Relaxed structures from a DFT study of interstitial H in amorphous Ga2O3

They can include metastable forms and reference structures, such as a clean host or a free molecule. Learned potentials proposed many of the starting structures, and made any amorphous part.

A periodic cell (Ga72HO108, charge -1), relaxed in r2SCAN:
181
Lattice="12.7443 0 0 0 12.7443 0 0 0 12.7443" pbc="T T T"
Ga 7.876 12.008 0.123
O 4.139 3.941 0.323
O 3.49 11.192 0.268
O 0.982 12.553 0.543
O 7.672 5.318 0.552
O 8.935 10.479 0.582
O 6.276 11.186 0.633
Ga 8.255 7.01 0.697
Ga 1.696 10.827 0.664
O 10.828 3.944 0.755
O 1.565 5.243 0.777
O 5.158 6.385 0.841
O 10.121 7.211 0.785
Ga 11.86 12.411 0.771
Ga 5.893 4.552 0.932
Ga 6.044 9.383 1.043
Ga 8.721 3.844 1.172
Ga 2.15 1.217 1.302
O 12.691 7.473 1.333
O 6.816 2.978 1.363
O 8.248 0.374 1.488
O 1.01 2.682 1.471
Ga 2.722 3.997 1.605
O 11.579 10.79 1.606
Ga 4.711 11.734 1.589
O 11.227 1.087 1.717
Ga 11.951 2.844 1.68
O 7.236 8.21 1.767
Ga 1.518 6.7 2.032
O 3.091 7.728 1.982
O 3.327 2.453 2.318
O 1.533 10.036 2.327
Ga 9.753 10.4 2.267
O 5.335 0.465 2.381
Ga 6.942 1.459 2.354
O 4.791 10.042 2.391
O 9.092 2.624 2.521
Ga 11.168 7.011 2.456
Ga 4.546 6.513 2.619
O 2.746 0.001 2.69
Ga 9.509 0.865 2.875
O 5.587 4.95 2.868
O 8.991 4.987 2.871
O 2.953 5.379 2.934
H 9.538 5.795 2.885
Ga 3.155 9.308 2.921
O 10.741 8.979 3.046
Ga 12.525 10.159 3.122
O 11.808 3.715 3.351
Ga 4.139 1.371 3.492
O 8.101 10.104 3.464
O 9.996 11.877 3.537
Ga 7.067 8.552 3.715
Ga 9.964 3.579 3.81
O 5.381 7.72 3.828
O 0.032 11.874 3.815
O 7.759 0.836 3.906
O 0.95 6.683 3.892
Ga 1.654 0 4.243
O 5.638 2.242 4.298
O 8.392 7.349 4.282
O 10.426 1.662 4.435
Ga 5.623 4.07 4.453
Ga 10.026 8.198 4.631
Ga 11.566 0.257 4.667
Ga 0.1 3.049 4.699
Ga 2.259 5.547 4.748
O 3.127 9.21 4.704
O 0.407 1.277 4.933
O 1.777 3.751 4.904
O 12.708 9.394 4.865
Ga 8.848 11.161 4.854
O 3.068 1.315 5.034
Ga 6.755 0.957 5.417
O 9.384 4.394 5.37
Ga 8.196 5.854 5.426
Ga 0.078 7.379 5.38
Ga 4.585 8.245 5.538
O 9.925 9.809 5.538
O 2.482 11.643 5.451
O 3.357 6.767 5.627
O 4.225 4.273 5.724
O 6.62 5.021 5.657
O 6.346 9.35 5.696
O 11.018 7.102 5.799
O 5.317 12.417 5.795
Ga 1.921 9.942 6.042
Ga 3.033 2.906 6.124
O 7.836 12.063 6.055
O 12.009 3.667 6.243
O 10.984 12.112 6.219
Ga 11.633 10.285 6.313
O 1.071 5.877 6.439
Ga 3.624 0.064 6.469
Ga 6.373 11.036 6.516
Ga 10.264 3.691 6.812
O 5.607 7.236 6.842
O 1.011 8.292 6.766
O 6.987 2.036 6.904
O 8.465 7.038 6.879
Ga 5.1 5.438 7.014
O 0.519 10.838 7.144
O 3.367 9.166 7.181
O 4.012 1.757 7.313
Ga 2.503 7.131 7.295
Ga 7.102 8.261 7.305
O 9.818 2.057 7.399
Ga 0.514 4.416 7.375
Ga 10.198 7.011 7.642
Ga 10.75 0.456 7.7
O 2.034 3.407 7.657
O 11.162 9.047 7.697
O 8.124 9.896 7.844
O 9.811 4.999 8.03
O 2.835 11.996 8.031
O 3.586 5.834 8.147
Ga 5.494 2.342 8.209
O 5.592 10.767 8.179
O 12.449 0.821 8.332
Ga 8.15 1.454 8.268
O 5.757 4.211 8.354
Ga 0.05 8.234 8.41
Ga 0.925 12.091 8.442
O 11.89 6.596 8.459
Ga 3.78 10.425 8.478
O 9.253 0.036 8.744
Ga 9.806 9.777 8.866
O 6.365 0.893 9.027
O 12.431 3.93 8.964
O 1.809 7.394 9.092
O 6.639 8.305 9.228
O 9.567 7.816 9.282
Ga 2.613 3.16 9.401
Ga 7.006 10.146 9.423
Ga 8.869 4.408 9.51
O 11.012 11.147 9.489
O 8.092 2.761 9.64
O 0.414 9.38 9.735
Ga 12.521 2.172 9.827
Ga 11.691 5.412 9.846
O 7.575 5.633 9.93
Ga 3.03 6.195 9.923
O 1.589 1.748 9.959
O 4.272 2.684 9.982
Ga 5.906 4.799 10.127
Ga 7.97 7.399 10.102
O 3.447 9.65 10.124
O 0.995 11.933 10.304
Ga 5.636 0.064 10.44
O 8.693 10.229 10.382
O 2.138 4.645 10.473
O 3.89 12.247 10.545
Ga 10.047 12.627 10.514
O 10.886 1.664 10.563
O 10.231 4.712 10.697
O 4.782 6.151 10.66
Ga 1.879 8.774 10.689
O 6.12 11.041 10.783
Ga 12.296 10.62 10.891
Ga 2.305 0.355 10.989
O 12.495 6.235 11.349
O 8.37 0.222 11.37
Ga 7.51 2.16 11.423
O 12.59 3.313 11.519
O 6.205 3.679 11.539
Ga 4.411 10.532 11.459
O 2.647 7.301 11.552
O 11.138 9.037 11.623
Ga 10.668 3.19 11.779
O 5.93 1.177 11.895
Ga 4.556 2.548 11.891
Ga 0.885 4.786 11.885
O 8.127 7.983 11.852
Ga 9.368 9.411 11.884
O 11.225 11.919 11.871
O 1.019 9.805 12.084
Ga 4.379 7.195 12.177
O 8.906 2.861 12.315
O 5.05 8.915 12.314
O 3.026 1.398 12.382
Ga 11.712 7.517 12.486

A periodic cell (Ga72HO108, charge -1), relaxed in HSE06:
181
Lattice="12.7443 0 0 0 12.7443 0 0 0 12.7443" pbc="T T T"
Ga 7.894 12.007 0.125
O 4.167 3.922 0.337
O 3.505 11.194 0.271
O 7.653 5.311 0.554
O 8.949 10.478 0.582
O 6.296 11.174 0.633
O 0.987 12.547 0.553
O 10.829 3.923 0.742
Ga 8.263 6.993 0.675
Ga 1.708 10.832 0.668
O 1.589 5.246 0.766
O 10.121 7.167 0.793
Ga 11.87 12.405 0.778
O 5.131 6.382 0.853
Ga 5.888 4.558 0.972
Ga 6.041 9.374 1.037
Ga 8.707 3.827 1.157
Ga 2.137 1.225 1.297
O 12.688 7.437 1.338
O 0.995 2.683 1.439
O 6.821 2.987 1.387
O 8.229 0.372 1.497
Ga 2.732 4.003 1.598
O 11.585 10.794 1.619
Ga 4.739 11.727 1.575
O 11.231 1.07 1.725
Ga 11.938 2.824 1.678
O 7.234 8.192 1.742
Ga 1.518 6.69 2.042
O 3.08 7.729 2.018
Ga 6.918 1.451 2.342
O 3.298 2.459 2.325
O 1.539 10.041 2.331
Ga 9.766 10.395 2.266
O 5.311 0.468 2.379
O 4.79 10.038 2.376
O 9.135 2.623 2.494
Ga 11.173 6.969 2.474
Ga 4.529 6.517 2.628
O 2.717 0.028 2.704
Ga 9.489 0.866 2.885
O 5.569 4.955 2.887
O 8.967 4.965 2.855
O 2.941 5.378 2.938
H 9.419 5.816 2.903
Ga 3.156 9.317 2.934
O 10.745 8.981 3.045
Ga 12.526 10.154 3.127
O 11.81 3.702 3.346
Ga 4.108 1.373 3.493
O 8.099 10.065 3.462
O 9.961 11.871 3.531
Ga 7.088 8.507 3.678
Ga 9.967 3.586 3.793
O 5.392 7.721 3.823
O 0.017 11.86 3.837
O 7.743 0.89 3.902
O 0.942 6.676 3.901
Ga 1.635 12.742 4.248
O 5.6 2.24 4.31
O 8.405 7.326 4.284
O 10.415 1.655 4.43
Ga 5.621 4.065 4.465
Ga 10.039 8.191 4.623
Ga 11.554 0.257 4.662
Ga 0.106 3.053 4.695
O 3.154 9.234 4.716
Ga 2.252 5.555 4.757
Ga 8.839 11.123 4.846
O 0.392 1.281 4.904
O 1.773 3.763 4.93
O 12.704 9.385 4.867
O 3.054 1.324 5.048
Ga 6.737 0.954 5.41
O 9.4 4.402 5.356
Ga 8.198 5.846 5.449
Ga 0.081 7.388 5.386
Ga 4.598 8.242 5.536
O 9.934 9.801 5.532
O 2.469 11.653 5.457
O 3.344 6.786 5.621
O 4.225 4.287 5.732
O 6.632 5 5.665
O 6.333 9.345 5.73
O 11.024 7.113 5.811
O 5.306 12.417 5.797
O 7.815 12.044 6.014
Ga 3.045 2.913 6.133
Ga 1.937 9.95 6.059
O 12.018 3.666 6.239
O 10.998 12.113 6.221
Ga 11.642 10.285 6.31
Ga 3.617 0.073 6.466
O 1.072 5.887 6.453
Ga 6.358 11.037 6.515
Ga 10.273 3.697 6.798
O 5.614 7.22 6.83
O 1.013 8.299 6.77
O 6.981 2.007 6.91
O 8.466 7.049 6.877
Ga 5.101 5.434 7.024
O 3.364 9.176 7.194
O 0.525 10.834 7.152
O 4.024 1.759 7.311
Ga 2.506 7.144 7.296
Ga 7.098 8.267 7.297
O 9.825 2.065 7.384
Ga 0.531 4.408 7.362
Ga 10.203 7.019 7.641
Ga 10.757 0.47 7.687
O 2.05 3.412 7.666
O 11.165 9.064 7.7
O 8.123 9.904 7.849
O 9.809 5.005 8.008
O 2.835 12 8.026
O 3.593 5.856 8.147
Ga 5.496 2.336 8.22
O 5.591 10.784 8.184
O 12.449 0.819 8.335
Ga 8.163 1.463 8.263
O 5.746 4.206 8.363
Ga 0.048 8.244 8.41
Ga 0.927 12.094 8.442
O 11.882 6.614 8.477
Ga 3.783 10.437 8.482
O 9.273 0.055 8.742
O 12.439 3.937 8.948
Ga 9.8 9.78 8.865
O 6.382 0.918 9.061
O 1.814 7.406 9.091
O 6.642 8.307 9.216
O 9.563 7.827 9.268
Ga 2.609 3.164 9.413
Ga 7.002 10.146 9.419
Ga 8.877 4.422 9.492
O 10.996 11.137 9.517
O 8.115 2.773 9.622
Ga 12.521 2.185 9.823
Ga 11.71 5.41 9.847
O 0.403 9.369 9.753
O 7.583 5.641 9.919
Ga 3.032 6.205 9.919
O 1.581 1.757 9.966
O 4.258 2.666 9.986
Ga 5.919 4.806 10.127
Ga 7.974 7.408 10.088
O 3.442 9.666 10.124
O 1.003 11.936 10.298
Ga 5.635 0.063 10.446
O 8.679 10.209 10.383
O 2.144 4.656 10.473
O 3.893 12.252 10.547
Ga 10.064 12.632 10.516
O 10.899 1.666 10.569
O 10.239 4.712 10.674
O 4.785 6.144 10.663
Ga 1.881 8.782 10.688
O 6.112 11.041 10.777
Ga 12.301 10.62 10.9
Ga 2.311 0.363 10.98
O 8.392 0.216 11.376
Ga 7.512 2.162 11.391
O 12.493 6.23 11.357
O 12.584 3.34 11.492
O 6.208 3.658 11.505
O 2.661 7.313 11.541
Ga 4.411 10.531 11.457
O 11.139 9.027 11.653
Ga 10.664 3.198 11.766
O 8.15 7.97 11.841
O 5.943 1.174 11.896
Ga 4.569 2.542 11.886
Ga 0.889 4.791 11.885
Ga 9.372 9.411 11.879
O 11.245 11.924 11.875
O 1.036 9.819 12.083
Ga 4.386 7.191 12.171
O 8.897 2.87 12.293
O 5.052 8.911 12.311
O 3.028 1.396 12.381
Ga 11.701 7.498 12.5

A periodic cell (Ga72HO108, charge -1), relaxed in r2SCAN:
181
Lattice="12.7443 0 0 0 12.7443 0 0 0 12.7443" pbc="T T T"
Ga 8.028 12.044 0.221
O 4.152 3.921 0.299
O 3.576 11.188 0.302
O 7.643 5.203 0.579
O 10.243 7.431 0.637
O 0.973 12.518 0.628
O 10.827 3.912 0.659
O 1.607 5.22 0.714
O 9.026 10.48 0.654
Ga 1.767 10.833 0.672
O 6.437 11.156 0.695
O 5.153 6.353 0.869
Ga 11.849 12.363 0.864
Ga 8.579 3.643 1.005
Ga 5.861 4.522 0.974
Ga 8.422 6.823 0.988
Ga 6.21 9.32 1.001
Ga 2.167 1.187 1.29
O 0.107 7.612 1.255
O 6.775 2.891 1.365
O 8.352 0.525 1.545
O 1.051 2.681 1.469
Ga 11.977 2.882 1.624
Ga 2.712 3.959 1.595
Ga 4.856 11.654 1.592
O 11.229 1.132 1.707
O 11.584 10.704 1.72
Ga 1.605 6.735 1.841
O 7.289 8.156 1.874
O 3.155 7.731 1.996
O 3.406 2.428 2.265
O 1.639 10.033 2.332
Ga 6.929 1.422 2.429
Ga 11.028 6.995 2.371
O 4.909 9.979 2.405
Ga 9.742 10.372 2.381
O 5.398 0.359 2.484
O 9.357 5.94 2.508
O 9.172 3.036 2.628
O 2.759 0.014 2.709
Ga 4.56 6.51 2.655
O 5.585 4.93 2.903
O 2.905 5.377 2.922
Ga 3.256 9.307 2.946
Ga 9.603 1.158 2.965
O 10.474 8.767 3.072
Ga 12.664 10.13 3.13
O 11.866 3.886 3.237
Ga 10.058 4.475 3.381
Ga 4.13 1.319 3.473
H 12.648 6.275 3.504
O 8.037 10.198 3.536
O 10.003 11.959 3.565
Ga 6.978 8.642 3.772
O 0.113 11.835 3.811
O 0.818 6.623 3.876
O 5.324 7.718 3.903
O 7.886 1.042 3.98
Ga 1.69 0.008 4.274
O 5.631 2.213 4.278
O 10.735 1.719 4.384
Ga 5.566 4.032 4.478
O 8.223 7.454 4.475
Ga 12.581 2.891 4.639
Ga 11.604 0.149 4.657
Ga 2.239 5.425 4.749
O 3.081 9.195 4.72
Ga 9.869 8.255 4.753
O 12.583 9.334 4.832
O 1.592 3.688 4.902
Ga 8.856 11.263 4.88
O 0.449 1.207 5.041
O 3.089 1.309 5.022
O 9.327 4.63 5.111
Ga 6.751 0.985 5.436
Ga 8.041 5.941 5.532
Ga 12.731 7.429 5.452
O 2.536 11.642 5.464
O 3.231 6.765 5.617
Ga 4.512 8.245 5.62
O 9.874 9.877 5.595
O 4.095 4.281 5.66
O 6.533 4.974 5.723
O 10.918 7.126 5.829
O 6.287 9.37 5.793
O 5.33 12.434 5.839
Ga 2.914 2.877 6.077
Ga 1.973 9.973 6.112
O 7.821 12.129 6.09
O 11.867 3.68 6.16
O 10.957 12.109 6.228
O 0.961 5.869 6.427
Ga 11.589 10.291 6.36
Ga 3.633 0.081 6.491
Ga 10.075 3.682 6.522
Ga 6.386 11.06 6.594
O 0.984 8.312 6.791
O 6.909 2.067 6.919
O 5.537 7.217 6.89
Ga 5.038 5.408 7.029
O 8.364 7.04 7.009
O 0.507 10.862 7.102
O 9.705 2.054 7.209
O 3.384 9.22 7.201
O 3.958 1.786 7.313
Ga 0.402 4.347 7.284
Ga 2.374 7.01 7.291
Ga 7.018 8.274 7.406
Ga 10.715 0.528 7.645
O 1.956 3.401 7.61
Ga 10.124 6.941 7.689
O 11.142 9.07 7.748
O 9.72 4.941 7.859
O 8.103 9.908 7.938
O 2.809 12.01 8.041
O 3.516 5.767 8.139
Ga 8.12 1.449 8.216
Ga 5.437 2.332 8.248
O 12.42 0.842 8.284
O 5.605 10.802 8.259
O 5.708 4.207 8.366
Ga 0.006 8.24 8.447
Ga 0.896 12.113 8.418
O 11.846 6.594 8.46
Ga 3.791 10.466 8.518
O 9.271 0.092 8.739
O 12.416 3.92 8.929
Ga 9.794 9.728 8.975
O 6.362 0.901 9.062
O 1.782 7.361 9.101
Ga 2.602 3.163 9.332
O 9.557 7.761 9.342
O 6.629 8.281 9.328
Ga 8.876 4.4 9.409
Ga 7.028 10.114 9.531
O 10.977 11.151 9.541
O 8.106 2.755 9.573
O 0.457 9.419 9.717
Ga 12.527 2.168 9.777
Ga 11.728 5.401 9.845
O 1.59 1.741 9.888
O 7.6 5.618 9.916
Ga 3.038 6.188 9.93
O 4.235 2.619 9.951
Ga 5.942 4.803 10.125
O 3.482 9.612 10.131
Ga 7.974 7.383 10.24
O 0.959 11.967 10.284
Ga 5.613 0.017 10.437
O 10.903 1.647 10.523
O 2.169 4.622 10.452
O 8.695 10.079 10.518
O 3.869 12.195 10.519
Ga 10.077 12.619 10.523
O 10.235 4.675 10.609
O 4.797 6.138 10.656
Ga 1.9 8.774 10.681
O 6.115 11.027 10.847
Ga 2.311 0.366 10.922
Ga 12.299 10.64 10.907
Ga 7.485 2.081 11.295
O 12.545 6.226 11.322
O 8.395 0.168 11.378
O 12.61 3.295 11.471
O 6.21 3.606 11.472
Ga 4.42 10.487 11.48
O 2.682 7.304 11.558
O 11.202 9.081 11.553
Ga 10.676 3.164 11.705
Ga 0.907 4.756 11.837
O 5.913 1.134 11.884
Ga 4.558 2.524 11.86
O 11.258 11.939 11.933
O 8.11 7.856 12.028
Ga 9.416 9.242 12.048
O 1.087 9.838 12.073
O 8.905 2.742 12.206
Ga 4.428 7.179 12.18
O 3.004 1.378 12.348
O 5.104 8.896 12.338
Ga 11.88 7.611 12.437

A periodic cell (Ga72HO108, charge -1), relaxed in r2SCAN:
181
Lattice="12.7443 0 0 0 12.7443 0 0 0 12.7443" pbc="T T T"
O 3.413 11.081 0.248
Ga 7.825 12.144 0.218
O 4.117 3.679 0.472
O 7.224 5.413 0.522
O 8.861 10.632 0.502
Ga 1.658 10.662 0.692
O 6.183 11.306 0.74
O 0.876 12.342 0.65
O 1.582 5.274 0.827
Ga 8.161 7.002 0.76
O 1.071 2.586 0.922
Ga 11.733 12.239 0.887
Ga 8.492 4.094 1.046
O 4.794 6.268 0.975
O 9.705 8.293 1.029
Ga 5.677 4.556 1.133
Ga 11.971 2.75 1.247
O 9.556 5.788 1.238
Ga 5.978 9.505 1.154
Ga 2.072 1.069 1.268
O 12.537 7.333 1.32
O 8.24 0.609 1.524
O 6.813 3.096 1.506
Ga 2.56 3.861 1.581
Ga 4.51 11.81 1.647
O 11.238 1.018 1.746
O 11.414 10.592 1.725
O 7.039 8.203 1.83
Ga 10.783 7.01 1.99
Ga 9.664 9.874 2.071
Ga 1.412 6.626 2.156
O 2.941 7.694 2.174
O 5.263 0.563 2.38
Ga 6.862 1.523 2.397
O 9.417 3.153 2.361
O 1.43 9.914 2.363
O 4.673 10.112 2.456
O 2.892 2.374 2.572
O 2.786 12.59 2.647
Ga 4.377 6.504 2.771
Ga 9.552 1.208 2.872
O 12.238 3.604 2.966
O 5.493 4.976 3.031
O 2.815 5.28 3.017
Ga 3.084 9.315 3.005
O 10.88 8.591 3.239
Ga 12.454 10.024 3.217
O 10.979 5.821 3.447
O 8.273 9.995 3.418
Ga 4.073 1.414 3.532
Ga 10.444 3.946 3.624
O 10.023 12.192 3.62
H 11.918 5.858 3.72
Ga 7.054 8.496 3.763
O 0.022 11.771 3.793
O 7.872 1.303 3.933
O 5.326 7.719 3.898
O 0.765 6.56 3.978
O 8.418 7.253 4.217
Ga 1.655 12.601 4.241
O 10.666 1.95 4.332
O 5.564 2.23 4.353
Ga 0.139 2.875 4.521
Ga 11.512 0.249 4.559
Ga 5.611 4.041 4.572
Ga 8.99 11.191 4.737
Ga 2.191 5.463 4.82
Ga 9.979 8.15 4.816
O 3.075 9.144 4.772
O 0.44 1.144 4.906
O 0.019 9.367 4.979
O 3.066 1.24 5.086
O 1.726 3.675 5.105
O 9.366 4.416 5.116
Ga 6.813 0.981 5.413
Ga 8.207 5.832 5.47
Ga 0.089 7.423 5.499
O 9.995 9.847 5.532
O 2.545 11.573 5.457
O 3.307 6.724 5.628
Ga 4.55 8.207 5.601
O 6.449 9.331 5.668
O 4.231 4.238 5.83
O 6.666 4.949 5.768
O 5.402 12.387 5.809
O 11.048 7.085 5.918
O 7.892 12.083 5.883
O 11.973 3.734 5.951
Ga 1.958 9.911 6.126
Ga 3.068 2.833 6.207
O 11.063 12.137 6.215
Ga 11.685 10.322 6.372
Ga 3.695 0.006 6.457
O 1.072 5.845 6.515
Ga 6.516 11.021 6.525
Ga 10.23 3.618 6.56
O 8.529 7.104 6.807
O 5.65 7.204 6.828
O 6.994 2.013 6.94
O 1.052 8.265 6.884
Ga 5.179 5.388 7.083
Ga 0.517 4.24 7.197
O 3.453 9.161 7.206
O 0.585 10.837 7.187
O 4.067 1.683 7.341
O 9.854 2.019 7.29
Ga 2.487 7.028 7.323
Ga 7.133 8.263 7.297
Ga 10.806 0.441 7.697
O 2.061 3.337 7.741
Ga 10.221 6.83 7.706
O 11.23 9.091 7.745
O 9.737 4.914 7.833
O 8.147 9.942 7.823
O 2.897 11.975 8.045
O 3.679 5.835 8.152
O 5.681 10.772 8.187
O 12.518 0.794 8.341
Ga 8.211 1.487 8.261
Ga 5.507 2.266 8.297
O 5.719 4.137 8.456
Ga 0.021 8.182 8.491
Ga 3.88 10.426 8.494
Ga 1.004 12.079 8.466
O 11.909 6.537 8.578
O 12.285 3.805 8.695
O 9.323 0.106 8.794
Ga 9.826 9.739 8.863
O 6.467 0.878 9.103
O 1.902 7.342 9.135
O 9.57 7.779 9.218
O 6.691 8.284 9.198
O 11.023 11.209 9.42
Ga 2.657 3.095 9.482
Ga 9.04 4.378 9.473
Ga 7.075 10.117 9.457
O 8.222 2.758 9.64
Ga 12.542 2.213 9.707
O 0.473 9.352 9.793
O 7.689 5.577 9.853
Ga 3.251 6.188 9.917
O 4.251 2.407 10.038
Ga 11.931 5.268 9.962
O 1.562 1.754 10.12
Ga 8.008 7.354 10.096
O 3.534 9.614 10.13
Ga 6.064 4.769 10.188
O 1.078 11.841 10.344
O 8.761 10.12 10.393
Ga 5.725 0.024 10.494
O 2.422 4.639 10.52
O 3.977 12.178 10.53
O 11.015 1.734 10.637
Ga 2.005 8.664 10.592
Ga 10.105 12.716 10.562
O 10.326 4.742 10.7
O 4.986 6.17 10.709
Ga 12.218 10.665 10.759
O 6.204 10.996 10.843
Ga 2.395 0.301 10.984
O 12.677 3.866 11.151
O 0.039 6.515 11.286
O 8.461 0.324 11.446
Ga 7.63 2.156 11.417
O 6.211 3.52 11.481
O 2.781 7.23 11.538
Ga 4.466 10.5 11.492
O 11.198 9.139 11.593
Ga 1.144 5.077 11.831
O 8.129 7.873 11.836
Ga 4.635 2.405 11.934
Ga 10.821 3.231 11.908
O 11.265 11.919 11.877
O 6.05 1.085 11.987
Ga 9.373 9.321 11.999
Ga 4.491 7.183 12.223
O 1.093 9.374 12.235
O 8.945 3.092 12.303
Ga 12.459 8.028 12.336
O 5.096 8.912 12.39
O 3.162 1.141 12.475

A periodic cell (Ga72HO108, charge -1), relaxed in HSE06:
181
Lattice="12.7443 0 0 0 12.7443 0 0 0 12.7443" pbc="T T T"
Ga 7.845 12.134 0.228
O 3.424 11.089 0.25
O 4.12 3.694 0.452
O 7.223 5.405 0.548
O 8.872 10.62 0.502
Ga 1.669 10.664 0.693
O 6.197 11.294 0.734
O 0.882 12.336 0.664
O 1.59 5.271 0.819
Ga 8.165 6.99 0.758
Ga 11.74 12.239 0.895
O 1.074 2.582 0.967
Ga 8.486 4.083 1.049
O 4.797 6.278 0.972
O 9.707 8.28 1.029
Ga 5.672 4.553 1.14
Ga 5.975 9.494 1.14
O 9.553 5.782 1.241
Ga 2.088 1.069 1.268
Ga 11.972 2.742 1.261
O 12.536 7.316 1.313
O 8.24 0.6 1.533
O 6.803 3.089 1.512
Ga 2.567 3.859 1.576
Ga 4.531 11.798 1.646
O 11.41 10.6 1.744
O 11.236 1.013 1.753
O 7.046 8.205 1.821
Ga 10.784 6.999 1.985
Ga 9.673 9.855 2.067
Ga 1.407 6.612 2.158
O 2.929 7.685 2.197
O 5.274 0.537 2.403
Ga 6.862 1.515 2.396
O 9.401 3.152 2.374
O 1.44 9.919 2.365
O 4.671 10.098 2.438
O 2.949 2.372 2.541
O 2.785 12.6 2.655
Ga 4.369 6.5 2.764
Ga 9.548 1.208 2.883
O 12.222 3.601 2.979
O 5.468 4.967 3.028
O 2.8 5.278 3.013
Ga 3.086 9.309 3.009
O 10.883 8.584 3.232
Ga 12.462 10.029 3.22
O 10.976 5.818 3.444
O 8.288 9.979 3.415
Ga 4.078 1.402 3.537
Ga 10.435 3.944 3.627
O 10.018 12.203 3.637
H 11.911 5.856 3.719
Ga 7.061 8.485 3.752
O 0.021 11.767 3.807
O 7.862 1.299 3.933
O 5.331 7.714 3.884
O 0.754 6.555 3.98
O 8.419 7.259 4.236
Ga 1.651 12.601 4.237
O 10.662 1.953 4.338
O 5.562 2.229 4.358
Ga 0.134 2.883 4.53
Ga 11.511 0.251 4.561
Ga 5.606 4.037 4.569
Ga 8.988 11.182 4.73
Ga 2.179 5.47 4.817
Ga 9.986 8.158 4.809
O 3.105 9.175 4.777
O 0.438 1.15 4.874
O 0.016 9.363 4.977
O 3.065 1.251 5.087
O 1.723 3.683 5.107
O 9.377 4.425 5.126
Ga 6.809 0.974 5.413
Ga 8.207 5.83 5.475
Ga 0.087 7.424 5.501
O 10.006 9.852 5.524
O 2.531 11.587 5.466
O 3.29 6.739 5.615
Ga 4.558 8.198 5.585
O 6.443 9.322 5.664
O 4.232 4.245 5.826
O 6.665 4.948 5.752
O 5.393 12.389 5.81
O 11.045 7.1 5.922
O 7.871 12.06 5.862
O 11.979 3.724 5.97
Ga 1.966 9.917 6.131
Ga 3.071 2.841 6.204
O 11.078 12.143 6.222
Ga 11.691 10.325 6.372
Ga 3.689 0.016 6.456
O 1.07 5.852 6.517
Ga 6.494 11.012 6.507
Ga 10.235 3.621 6.565
O 8.521 7.088 6.819
O 5.649 7.2 6.814
O 6.995 1.991 6.945
O 1.043 8.269 6.882
Ga 5.176 5.388 7.077
Ga 0.526 4.248 7.2
O 3.438 9.157 7.212
O 0.59 10.832 7.195
O 4.069 1.69 7.336
O 9.853 2.025 7.29
Ga 2.49 7.048 7.317
Ga 7.133 8.257 7.292
Ga 10.805 0.453 7.694
O 2.067 3.344 7.737
Ga 10.222 6.824 7.706
O 9.75 4.911 7.843
O 11.23 9.109 7.75
O 8.143 9.93 7.826
O 2.897 11.975 8.041
O 3.681 5.855 8.142
O 5.676 10.757 8.172
O 12.513 0.79 8.348
Ga 8.213 1.492 8.269
Ga 5.506 2.268 8.294
O 5.719 4.141 8.447
Ga 0.016 8.191 8.489
Ga 3.876 10.425 8.488
Ga 1.005 12.081 8.465
O 11.905 6.546 8.587
O 12.309 3.815 8.706
O 9.335 0.123 8.799
Ga 9.815 9.734 8.864
O 6.466 0.895 9.117
O 1.908 7.357 9.128
O 9.572 7.777 9.211
O 6.695 8.273 9.19
Ga 7.065 10.105 9.448
O 10.996 11.203 9.446
Ga 2.649 3.104 9.479
Ga 9.042 4.381 9.479
O 8.229 2.762 9.642
Ga 12.541 2.218 9.709
O 0.458 9.342 9.812
O 7.693 5.578 9.854
Ga 3.248 6.194 9.905
O 4.244 2.426 10.033
Ga 11.932 5.271 9.967
O 1.559 1.76 10.11
Ga 8.014 7.355 10.09
O 3.52 9.634 10.128
Ga 6.066 4.772 10.178
O 1.075 11.846 10.338
O 8.742 10.086 10.393
Ga 5.721 0.028 10.496
O 2.41 4.652 10.504
O 3.975 12.19 10.534
O 11.022 1.737 10.642
Ga 2.005 8.668 10.588
Ga 10.111 12.725 10.57
O 10.332 4.734 10.699
O 4.979 6.162 10.702
Ga 12.206 10.667 10.762
O 6.188 10.997 10.821
Ga 2.393 0.31 10.974
O 12.677 3.872 11.158
O 0.042 6.518 11.287
Ga 7.628 2.158 11.414
O 8.464 0.32 11.455
O 6.215 3.521 11.463
O 2.789 7.236 11.523
Ga 4.462 10.505 11.487
O 11.203 9.145 11.616
Ga 1.144 5.083 11.827
O 8.144 7.852 11.835
Ga 4.636 2.416 11.921
Ga 10.821 3.231 11.913
O 11.277 11.929 11.884
O 6.044 1.096 11.978
Ga 9.374 9.308 11.998
Ga 4.492 7.178 12.212
O 1.107 9.367 12.245
O 8.942 3.089 12.306
Ga 12.469 8.03 12.337
O 5.092 8.91 12.38
O 3.147 1.156 12.461
